Relaxed structures: amorphous Al0.9Sc0.1O0.91N0.39 on 4H-SiC

The learned potential PET-MAD made the insulator by melting and quenching. DFT then relaxed each cell, the stacks only partly.

A cell of the glass alone (Al50N22O51Sc6), relaxed in r2SCAN:
129
Lattice="11.0996 -0.1642 -0.2304 -0.1642 11.4401 -0.1335 -0.2304 -0.1335 11.7518" pbc="T T T"
O 8.899 2.185 0.023
Al 10.608 2.007 0.105
O 0.35 3.672 0.106
O 3.365 11.135 0.054
Al 1.261 6.913 0.229
O 7.57 8.985 0.175
O 3.088 2.715 0.301
Al 5.784 8.706 0.43
O 0.975 10.33 0.396
Al 5.236 0.059 0.528
N 2.574 5.523 0.483
O 2.57 8.3 0.456
N 6.076 1.722 0.702
Al 6.486 5.208 0.947
O 8.413 6.099 0.905
Al 1.816 3.876 0.973
O 9.649 10.899 1.073
N 6.052 7.137 1.307
Al 7.833 2.322 1.372
Al 4.561 2.664 1.449
Al 7.832 7.669 1.36
O 5.387 10.096 1.421
Al 10.199 6.446 1.483
Sc 2.236 0.212 1.744
O 0.606 1.549 1.662
N 4.981 4.401 1.965
O 0.796 7.328 2.029
O 7.471 3.957 2.055
Al 3.4 5.402 2.157
O 9.274 8.151 2.227
Al 2.276 8.3 2.239
Al 9.383 9.918 2.457
N 3.642 1.545 2.666
O 10.229 5.114 2.715
Al 10.647 1.006 2.808
N 9.047 1.947 2.843
N 1.984 4.226 2.873
N 3.53 7.092 3.035
Al 5.407 7.196 2.979
O 2.292 9.955 2.962
Al 9.164 3.784 3.52
Sc 5.766 10.279 3.488
O 7.959 10.464 3.465
O 6.296 0.888 3.589
Al 2.364 2.56 3.606
Al 6.254 4.14 3.581
O 10.433 10.871 3.577
Al 8.01 0.857 3.923
O 6.123 5.857 3.938
Al 0.604 5.012 3.979
O 0.804 1.796 4.121
N 6.298 8.382 4.067
Al 4.652 1.389 4.337
O 7.8 3.935 4.595
O 10.538 3.902 4.807
Al 3.08 7 4.825
Al 2.619 10.26 4.751
N 5.367 3.151 4.899
O 10.422 8.606 4.888
N 4.303 10.979 4.874
Sc 8.094 8.988 5.109
N 1.393 6.209 5.193
N 3.031 2.075 5.299
Al 6.187 6.942 5.309
Al 10.721 10.314 5.286
O 2.371 8.588 5.401
O 8.309 1.229 5.572
Al 1.426 1.412 5.736
Al 0.649 7.853 5.729
N 1.342 11.039 5.917
Al 3.942 3.435 5.951
N 4.492 6.789 6.028
Sc 7.052 2.918 6.224
O 7.556 7.387 6.352
N 6.817 9.988 6.414
Al 10.442 3.514 6.54
O 9.382 10.366 6.496
Al 5.197 10.922 6.503
Al 7.882 0.19 6.932
O 0.633 2.432 6.913
O 6.19 1.03 7.038
Al 1.664 5.786 7.003
N 3.028 4.443 7.149
O 8.85 3.289 7.231
Al 4.057 8.148 7.27
O 0.441 7.588 7.45
Al 6.879 8.503 7.56
Al 4.449 5.599 7.679
O 5.827 4.41 7.771
O 0.439 4.761 7.803
N 4.184 9.945 7.819
O 2.778 7.083 7.901
Sc 2.118 11.003 8.027
Al 1.766 3.321 8.086
O 5.543 7.438 8.214
O 8.79 0.667 8.417
Al 9.622 10.601 8.357
O 0.189 11.241 8.431
Al 8.855 2.653 8.926
Al 1.438 7.838 8.851
N 2.249 1.562 8.985
O 6.942 9.47 9.046
O 10.655 2.61 9.109
Al 0.459 1.301 9.445
Al 5.23 9.811 9.39
O 7.15 2.488 9.49
Al 6.024 3.912 9.482
O 1.942 9.382 9.527
O 4.299 5.739 9.557
O 9.002 4.388 9.716
O 2.142 4.016 9.786
Al 5.843 6.708 9.943
O 7.684 7.114 9.909
N 9.581 9.587 9.877
O 4.781 2.696 10.041
O 1.439 6.617 10.107
Sc -0.161 4.766 10.192
Al 3.069 2.532 10.287
Al 8.059 8.798 10.275
O 5.572 -0.171 10.529
Al 2.827 5.508 10.469
O 4.981 8.404 10.55
Al 6.101 1.562 10.558
N 6.483 5.087 10.837
Al 8.417 5.663 10.808
O -0.21 0.787 10.977
Al 2.12 9.631 11.261
Al 10.27 10.472 11.293
N 10.361 6.115 11.397

A cell of the glass alone (Al50N22O51Sc6), relaxed in r2SCAN:
129
Lattice="11.3122 0.2044 -0.0749 0.2044 11.4992 0.003 -0.0749 0.003 11.5854" pbc="T T T"
O 1.321 8.281 0.089
O 4.768 4.059 0.542
Al 1.739 4.39 0.53
O 9.378 5.929 0.531
N 4.494 1.461 0.64
O 6.539 6.15 0.783
O 4.322 8.008 0.774
N 8.187 8.685 0.794
O 5.72 10.355 0.83
Al 10.539 2.349 0.906
Al 0.958 6.825 0.881
N 2.43 10.475 0.863
O 8.95 3.14 1.226
Al 8.053 6.956 1.236
Al 4.078 11.334 1.242
O 2.477 5.966 1.297
N 0.384 3.517 1.588
Al 10.108 10.648 1.719
Al 10.373 5.116 1.847
Al 7.195 9.804 1.841
O 10.708 0.878 1.937
Al 3.65 7.099 2.094
Al 4.739 2.882 2.157
O 11.286 6.643 2.219
Al 6.215 5.475 2.361
N 11.286 9.458 2.379
Al 1.766 9.735 2.547
O 8.427 10.953 2.529
N 6.424 3.757 2.748
Al 8.214 3.337 2.812
N 3.149 3.551 2.94
O 7.501 6.61 2.988
O 4.19 11.163 2.996
O 4.895 6.351 3.089
N 3.049 8.497 3.124
O 6.264 9.012 3.106
Al 1.368 3.269 3.223
O 9.333 4.669 3.199
Al 11.082 7.998 3.442
Al 0.043 0.502 3.689
Al 4.666 9.591 3.734
O 5.25 1.887 3.806
O 8.792 2.036 3.88
O 1.665 10.971 3.858
Al 8.543 0.287 4.097
Al 6.12 7.44 4.085
O 0.63 2.032 4.312
Al 4.246 0.678 4.45
O 1.239 4.604 4.432
Al 3.148 4.763 4.495
O 10.366 11.34 4.54
Al 5.961 3.319 4.581
N 10.06 7.089 4.702
Sc 8.454 5.765 4.846
Al 2.789 7.89 4.901
O 0.965 8.082 4.889
O 4.847 8.345 4.991
Al 11.199 5.585 5.206
O 5.27 10.788 5.181
O 7.492 3.65 5.325
O 4.683 4.263 5.286
Al 9.101 2.975 5.49
N 6.663 6.533 5.583
Al 2.081 10.831 5.572
O 2.933 0.824 5.653
N 3.146 6.24 5.686
O 8.105 11.495 5.683
O 2.933 9.384 5.896
N 9.912 4.529 5.999
Al 11.033 7.921 6.085
Al 6.529 11.297 6.409
Sc 0.874 1.93 6.469
O 10.056 1.915 6.529
Al 4.98 5.735 6.454
Al 4.625 9.246 6.644
O 0.852 11.465 6.616
Sc 10.127 11.252 6.717
N 0.376 6.153 6.945
N 5.497 1.333 7.039
Al 6.666 7.72 6.995
Al 3.757 0.884 7.345
Al 2.178 6.36 7.337
N 10.425 9.108 7.337
N 6.491 9.615 7.252
N 4.888 7.457 7.517
Al 10.723 5.004 7.626
O 5.84 4.51 7.68
O 3.78 10.654 7.806
O 2.574 2.041 7.954
O 7.993 7.105 8.016
Al 5.988 2.75 8.088
O 0.382 3.257 8.116
O 1.969 8 8.197
O 2.612 5.002 8.317
O 9.425 0.539 8.545
O 7.773 2.899 8.474
Al 9.206 8.291 8.458
Sc 9.754 2.544 8.579
Sc 7.633 5.016 8.654
Al 2.047 3.494 8.824
Al 2.736 9.633 8.849
Al 0.371 8.613 8.859
N 9.678 4.887 9.133
Al 6.748 9.753 9.052
Al 4.782 7.476 9.304
O 8.492 9.641 9.465
N 1.153 10.099 9.582
O 5.092 2.378 9.752
N 10.3 7.822 9.914
O 6.515 11.228 9.911
O 4.851 5.946 10.028
O 6.323 8.312 10.018
N 3.917 8.993 10.084
Sc 8.596 0.169 10.229
Al 10.218 6.036 10.445
O 7.219 4.367 10.592
O 9.846 2.245 10.744
O 2.328 3.407 10.698
Al 5.759 1.056 10.883
Al 9.317 9 11.02
Al 3.974 2.845 11.065
Al 8.208 3.04 11.164
Al 5.737 5.124 11.171
O 7.376 1.528 11.303
O 0.487 5.522 11.309
Al 5.361 8.955 11.331
Al 0.712 10.158 11.304
Al 2.875 8.896 11.543
N 10.167 10.6 11.473

A cell of the glass alone (Al50N22O51Sc6), relaxed in r2SCAN:
129
Lattice="11.8803 0.0878 -0.0623 0.0878 11.6938 0.1031 -0.0623 0.1031 11.2726" pbc="T T T"
Al 10.229 4.266 0.337
Al 2.222 8.181 0.291
Al 5.663 8.879 0.293
Al 0.898 5.352 0.38
N 4.018 7.975 0.379
O 1.427 9.749 0.409
N 9.786 2.419 0.636
O 10.743 9.102 0.614
O 1.965 0.75 0.717
O 5.778 10.698 0.656
Sc 9.253 10.377 0.817
Al 3.744 0.571 0.922
Al 4.188 4.025 0.85
O 11.574 11.58 0.902
N 4.719 2.197 1.027
O 2.449 4.395 0.967
O 1.32 6.966 1.185
Al 8.162 3.086 1.336
N 8.666 4.94 1.303
N 6.5 7.647 1.31
N 11.526 4.79 1.626
O 5.389 5.208 1.568
Al 1.245 11.043 1.638
Al 10.65 1.176 1.676
Al 7.184 6.001 1.727
Al 4.758 6.919 1.743
O 7.709 10.025 2.078
Al 5.96 10.859 2.508
O 9.578 11.706 2.455
Al 9.961 5.277 2.606
Sc 1.313 3.538 2.705
N 4.329 11.744 2.719
O 0.064 1.699 2.816
Al 4.672 1.871 2.902
O 7.569 2.863 2.912
Al 7.153 8.514 2.885
Sc 0.484 6.815 3.002
O 10.339 6.937 3.044
O 3.113 2.699 3.243
O 5.616 9.313 3.424
N 1.515 10.713 3.35
O 1.751 5.384 3.508
N 7.499 6.737 3.51
N 4.349 6.835 3.592
Al 8.529 10.93 3.671
O 6.93 11.753 3.691
Al 3.216 11.077 3.995
Al 0.818 0.732 4.121
Al 9.078 7.503 4.146
O 9.402 4.675 4.222
Al 7.813 3.843 4.305
O 5.468 2.07 4.443
N 8.568 9.208 4.367
Al 3.156 5.721 4.473
Al 6.008 6.339 4.537
Al 4.533 8.494 4.574
O 0.65 8.007 4.798
O 2.485 0.713 4.895
Al 7.032 1.114 5.014
O 1.069 2.787 4.967
O 6.423 4.71 4.972
Al 1.132 9.757 4.989
O 8.717 0.214 5.125
Al 2.894 2.43 5.052
O 11.764 11.383 5.082
N 3.256 9.662 5.204
O 3.634 4.176 5.301
O 11.796 5.384 5.355
O 7.917 2.713 5.672
Al 10.074 5.468 5.725
O 9.6 7.133 5.789
Al 10.307 0.265 5.876
N 5.39 7.452 5.933
Al 11.754 3.494 6.132
Al 0.788 6.717 6.089
Sc 5.565 3.21 6.166
N 2.559 6.241 6.214
O 10.673 1.954 6.26
Sc 9.049 9.087 6.425
O 6.256 1.072 6.642
O 3.565 2.438 6.818
Al 2.686 4.45 6.845
O 1.191 9.877 6.923
Al 9.186 2.747 6.982
Al 3 10.069 7.013
N 10.131 4.299 7.068
Al 3.875 7.168 7.057
N 10.252 10.809 7.419
O 1.075 3.77 7.505
Al 6.312 7.432 7.509
O 0.156 6.776 7.736
N 7.775 8.352 7.753
O 5.931 3.97 7.905
O 3.49 8.656 7.906
O 3.492 11.402 7.969
Al 11.908 10.421 8.1
Al 3.824 1.33 8.179
Al 6.865 0.989 8.251
N 8.629 1.74 8.497
O 3.193 4.547 8.536
N 4.969 6.69 8.583
Sc 11.08 5.121 8.778
O 7.604 11.059 8.847
Al 9.307 11.619 8.775
Al 4.902 4.901 8.924
Al 1.869 3.547 9.132
Al 7.386 9.308 9.233
N 5.386 1.196 9.349
O 2.451 1.907 9.324
Al 0.478 7.504 9.279
O 11.477 9.153 9.376
O 0.676 11.344 9.525
Al 4.075 8.084 9.567
N 5.585 9.341 9.746
O 9.726 4.143 9.899
O 2.112 7.717 9.863
Al 5.192 11.123 10.136
Al 1.952 0.434 10.197
Al 8.904 2.579 10.154
O 0.738 4.352 10.158
N 11.173 6.628 10.316
O 9.932 11.276 10.342
O 4.872 4.112 10.481
O 8.544 8.858 10.503
Al 10.149 8.132 10.598
Al 5.604 2.486 10.693
O 3.588 11.421 10.744
Al 11.595 10.482 10.81
O 7.312 2.73 11.034

A cell of the glass alone (Al50N22O51Sc6), relaxed in r2SCAN:
129
Lattice="11.3531 0.0923 0.0235 0.0923 11.4732 0.019 0.0235 0.019 11.4098" pbc="T T T"
O 4.455 11.443 0.069
Al 4.492 2.963 0.233
Al 2.694 0.503 0.355
O 2.762 2.293 0.357
O 4.622 6.627 0.364
Al 3.992 8.298 0.42
O 11.15 7.468 0.483
N 7.164 3.918 0.879
N 9.654 5.224 0.921
Al 7.881 5.578 0.914
Sc 2.983 5.496 1.009
O 2.339 7.743 1.047
N 11.01 1.921 1.1
O 1.123 4.702 1.096
Al 10.16 0.306 1.201
Al 1.168 2.883 1.209
Sc 9.113 3.082 1.409
O 7.055 10.114 1.374
Al 5.345 10.759 1.406
O 10.476 9.983 1.47
N 8.437 0.872 1.647
O 4.471 9.305 1.71
N 4.299 3.984 1.793
O 2.261 0.205 1.995
Al 10.409 6.488 2.024
Al 6.071 4.272 2.265
O 6.9 5.957 2.483
Al 1.945 7.696 2.774
Al 7.48 11.396 2.779
N 9.107 7.582 2.863
Al 10.284 8.981 2.875
O 2.42 5.984 3.006
N 1.681 2.985 3.074
O 0.23 7.654 3.089
N 5.693 11.176 3.15
Al 3.602 3.26 3.438
Al 2.013 1.156 3.454
O 10.797 5.307 3.518
Al 7.396 7.406 3.469
Al 4.725 9.391 3.499
O 8.947 3.213 3.557
Al 1.207 4.721 3.56
O 6.146 3.25 3.728
O 5.793 8.031 3.787
N 3.052 8.589 3.831
O 7.86 0.688 4.442
N 3.582 1.624 4.439
Al 7.596 2.512 4.42
Sc 4.262 6.634 4.392
O 10.228 9.652 4.45
O 1.308 11.304 4.45
Al 4.947 0.464 4.608
Al 9.829 4.227 4.637
N 3.948 4.545 4.691
Al 2.504 9.997 4.803
Sc 10.069 7.143 4.92
O 4.223 10.388 5.121
O 8.026 7.785 5.252
O 1.022 5.089 5.399
Al 11.376 10.529 5.403
Al 5.543 4.115 5.59
N 9.006 5.467 5.73
O 3.021 6.732 5.944
O 1.334 9.369 6.028
N 7.172 3.228 6.079
Al 2.786 4.856 6.073
N 5.74 5.973 6.051
Al 8.48 11.495 6.068
Al 7.465 6.37 6.246
O 10.216 0.094 6.255
O 5.647 0.515 6.271
Al 3.284 1.91 6.311
O 2.009 3.075 6.321
N 10.233 3.144 6.323
Al 0.476 3.848 6.571
O 7.764 10.115 6.73
Al 2.33 8.125 6.803
Al 8.474 8.619 6.834
O 4.729 2.941 6.884
Al 8.633 3.996 6.912
O 2.935 0.263 6.993
O 10.197 8.285 6.952
Al 4.522 10.585 6.987
Al 6.485 1.87 7.183
O 8.302 1.268 7.319
Al 10.113 1.522 7.332
Al 4.548 6.696 7.339
N 3.963 8.732 7.343
O 7.84 7.261 7.802
N 3.448 5.168 7.861
O 1.249 7.208 7.881
O 0.78 4.358 8.24
O 8.167 4.6 8.527
Al 11.027 7.919 8.492
Al 4.145 3.552 8.599
Al 1.906 5.712 8.634
Al 3.017 0.445 8.804
N 11.272 1.35 8.775
O 6.085 1.982 8.882
N 2.925 2.244 8.897
O 5.198 7.163 8.916
N 4.687 10.876 8.859
Al 1.182 2.702 9.041
Al 8.481 6.253 9.121
Al 4.47 8.984 9.135
O 10.199 6.556 9.321
Al 0.35 11.004 9.711
N 0.218 9.078 9.813
Al 5.564 0.559 9.935
Sc 7.086 3.512 10.202
O 4.849 4.02 10.206
O 2.016 11.415 10.242
O 1.72 6.188 10.319
O 3.144 8.65 10.316
O 7.2 11.24 10.412
O 0.305 3.286 10.471
Al 5.795 6.9 10.485
Al 10.489 1.937 10.554
O 7.405 6.193 10.616
N 8.74 2.419 10.656
O 5.77 8.738 10.731
Al 1.507 7.933 10.817
O 8.719 8.747 10.782
Sc 11.177 5.35 10.936
O 10.419 11.499 10.861
Al 7.308 9.625 11.109
O 5.941 1.837 11.347
Al 10.335 8.991 11.284
Al 7.684 1.13 11.409

A cell of the glass alone (Al50N22O51Sc6), relaxed in r2SCAN:
129
Lattice="11.6163 -0.0751 -0.0149 -0.0751 11.3302 0.1461 -0.0149 0.1461 11.797" pbc="T T T"
O 11.149 4.894 0.383
Al 1.345 5.121 0.474
Al 11.318 3.131 0.674
N 1.611 3.254 0.724
O 9.541 7.499 0.804
O 4.393 7.668 0.803
Al 10.484 9.141 0.823
N 8.414 4.554 1.177
Al 9.82 5.76 1.202
O 9.068 10.056 1.32
Sc 5.757 2.072 1.55
N 6.623 6.901 1.623
O 1.802 6.188 1.741
Al 1.765 8.335 1.746
Sc 7.922 8.483 1.783
O 2.27 10.162 1.77
N 7.656 1.52 2
O 10.452 2.738 2.088
O 5.591 4.042 2.111
Al 6.952 5.17 2.119
O -0.035 8.521 2.069
Al 8.695 2.955 2.233
O 3.48 1.332 2.264
Al 8.253 11.233 2.347
Al 2.363 2.677 2.384
Al 4.996 7.309 2.439
O 6.851 10.115 2.625
O 10.497 5.809 2.863
Al 10.622 7.536 3.232
Al 2.865 11.142 3.179
O 4.181 6.098 3.408
Al 2.383 6.182 3.428
O 2.406 7.994 3.379
O 0.97 2.785 3.62
O 3.304 3.666 3.57
N 8.822 8.07 3.669
O 9.561 10.928 3.776
Sc 10.866 4 3.87
Al 5.035 4.242 3.875
O 6.934 5.441 3.864
O 8.858 3.445 3.963
O 5.775 8.095 3.951
Al 11.244 0.086 4.15
Al 5.83 9.928 4.072
Al 7.396 7.06 4.26
N 1.343 11.219 4.317
O 6.006 2.876 4.497
N 4.119 10.489 4.512
N 1.311 5.335 4.74
O 11.554 7.987 4.656
Al 2.026 3.676 4.803
Al 8.811 9.584 4.763
Sc 1.877 8.988 5.085
Al 7.556 3.132 5.17
O 7.203 10.254 5.239
O 4.736 4.954 5.518
Sc 4.856 6.912 5.61
Al 1.419 0.974 5.785
O 9.571 5.864 5.832
N 11.135 0.571 5.944
O 8.268 1.601 5.92
O 10.702 3.419 5.931
O 7.126 7.114 5.982
Al 10.519 7.493 5.985
N 2.942 7.468 6.205
O 1.89 2.72 6.257
Al 1.59 6.244 6.309
Al 4.12 11.047 6.321
N 9.629 9.078 6.365
Al 7.33 0.135 6.463
Al 9.975 1.892 6.519
Al 10.835 4.91 6.816
Al 8.094 5.937 6.841
O 0.937 9.624 6.917
N 5.648 0.378 7.024
N 2.671 0.494 7.005
N 7.359 4.198 6.989
Al 10.928 10.273 7.029
Al 5.383 4.523 7.08
N 0.013 6.687 7.111
O 4.426 3.105 7.489
O 3.962 9.63 7.55
Al 8.302 8.808 7.709
Al 2.837 2.219 7.84
O 2.272 5.425 7.821
N 5.082 6.165 7.846
Al 3.409 6.851 7.97
Al 2.295 10.198 8.004
Al 5.306 1.727 8.134
N 7.853 10.572 8.102
O 9 6.999 8.15
N 9.543 2.021 8.31
O 6.758 8.273 8.325
Al 7.981 3.132 8.429
N 11.06 4.693 8.72
Al 10.696 6.617 8.693
Sc 5.646 9.913 8.716
O 10.453 10.555 8.735
Al 9.024 0.275 9.013
O 6.671 2.172 9.097
Al 1.295 4.716 9.077
O 3.957 1.433 9.213
Al 6.098 6.863 9.193
O 1.844 3.014 9.271
O 2.937 7.739 9.4
Al 10.288 3.203 9.542
O 1.534 10.213 9.537
O 11.433 7.868 9.728
Al 11.498 9.773 9.898
O 8.677 3.87 9.952
Al 1.473 7.556 10.342
O 5.36 8.058 10.345
O 4.234 10.231 10.393
O 8.286 0.576 10.552
O 1.552 5.739 10.563
N 6.682 5.886 10.611
Al 4.012 0.541 10.699
Al 6.909 1.562 10.834
Al 1.52 2.32 10.925
O 11.297 2.518 10.86
Al 3.765 8.613 10.986
Al 7.585 4.48 11.248
O 2.33 0.794 11.273
O 5.421 0.941 11.636
O 6.644 3.077 11.647
N 11.379 10.351 11.56
Al 5.863 7.036 11.738
N 2.016 8.596 11.708
Al 1.561 10.464 11.84

A cell of the glass alone (Al50N22O51Sc6), relaxed in r2SCAN:
129
Lattice="11.1232 -0.1274 0.047 -0.1274 11.8017 0.0492 0.047 0.0492 11.7044" pbc="T T T"
Al 2.402 2.774 0.216
Al 7.876 2.219 0.378
O 1.891 4.579 0.35
Al 10.197 6.931 0.406
N 2.218 10.362 0.444
N 1.404 1.232 0.56
N 7.725 4.11 0.693
Al 5.959 4.682 0.657
O 3.236 7.563 0.671
O 7.575 8.157 0.918
O 5.439 6.32 1.043
Sc 10.588 1.868 1.091
O 0.503 7.609 1.214
Al 1.963 8.67 1.251
O 8.698 1.038 1.429
Al 2.142 11.722 1.782
N 6.564 10.725 1.897
O 5.336 3.642 2.005
O 9.518 6.309 2.009
Al 4.201 7.062 2.045
O 2.668 3.097 2.051
Al 2.289 4.839 2.122
O 4.064 0.764 2.245
Al 8.555 4.805 2.203
Al 6.764 8.867 2.195
O 9.783 3.593 2.522
Al 8.058 -0.009 2.621
Al 4.149 2.498 2.697
O 5.174 8.353 2.843
O 10.826 1.352 3.031
Al 10.977 6.722 2.999
O 2.349 8.422 2.989
Al 5.328 11.702 2.993
O 0.953 5.389 3.125
N 3.661 5.668 3.084
N 1.312 10.992 3.224
O 7.234 5.227 3.332
O 10.727 8.452 3.533
O 9.239 10.86 3.454
O 6.823 0.962 3.57
Al 5.283 4.651 3.606
O 7.749 8.235 3.579
Al 10.955 11.644 3.822
Al 10.271 2.715 3.934
Al 9.208 9.152 3.973
Al 1.233 9.353 3.971
O 4.479 3.08 4.336
Al 7.052 6.672 4.358
Al 4.673 9.117 4.355
O 4.705 10.86 4.371
Al 3.572 6.359 4.831
Al 0.832 4.974 4.944
O 10.667 6.201 4.896
O 8.904 2.381 5.034
N 5.408 5.893 5.022
Al 7.282 1.692 5.187
N 0.334 3.225 5.264
O 3.556 8.145 5.283
O 0.025 0.187 5.463
O 6.013 9.032 5.5
O 9.08 9.404 5.742
O 0.832 9.041 5.753
N 2.157 5.834 5.969
N 7.755 6.926 6.084
N 7.476 0.288 6.315
Al 0.836 1.625 6.341
O 6.326 2.652 6.326
Al 9.516 6.273 6.318
Sc 4.295 2.601 6.44
Al 7.497 8.715 6.374
Sc 5.668 10.922 6.434
Al 9.903 3.015 6.519
Al 1.108 7.355 6.454
Sc 9.459 -0.036 6.692
Al 6.112 6.145 6.686
Al 10.46 9.126 6.906
N 9.507 4.658 6.971
Al 3.81 8.472 7.048
N 2.443 1.582 7.222
O 3.806 10.195 7.234
O 4.948 0.708 7.349
O 4.721 6.962 7.446
N 10.561 7.366 7.414
N 10.49 1.571 7.516
O 2.338 7.734 7.701
Al 3.286 5.765 7.817
O 6.886 9.595 7.768
Al 3.314 0.008 7.868
Al 6.83 1.537 7.851
N 3.757 3.968 8.004
O 6.649 5.156 8.015
Al 8.235 4.342 8.115
O 8.213 2.65 8.286
N 9.669 10.165 8.266
Al 2.477 2.743 8.813
O 7.872 0.35 8.94
Al 7.894 10.438 8.901
O 5.799 2.187 9.216
Al 10.674 7.389 9.24
Sc 9.59 1.424 9.357
Al 4.791 3.659 9.548
Al 2.184 7.779 9.484
O 0.774 8.945 9.461
O 3.218 6.231 9.573
N 2.589 11.623 9.614
O 1.163 3.528 9.689
O 8.46 5.151 9.713
Al 6.803 5.769 9.686
O 0.846 6.504 9.739
Al 10.523 9.834 9.906
O 3.612 8.728 10.015
O 6.615 7.443 10.096
Al 5.019 1.251 10.526
N 3.65 2.526 10.564
N 5.522 4.923 10.6
Al 0.971 4.997 10.611
N 9.641 8.083 10.635
O 7.535 10.131 10.649
Al 3.425 10.358 10.638
O 10.744 11.411 10.609
Sc 4.586 6.965 10.863
O 4.967 11.243 10.934
Al 7.837 8.38 10.964
Al 1.342 11.781 10.964
N 9.502 2.529 11.092
Al 9.112 4.298 11.098
O 10.504 5.282 11.482
O 6.547 1.242 11.64
Al 6.546 11.213 11.744
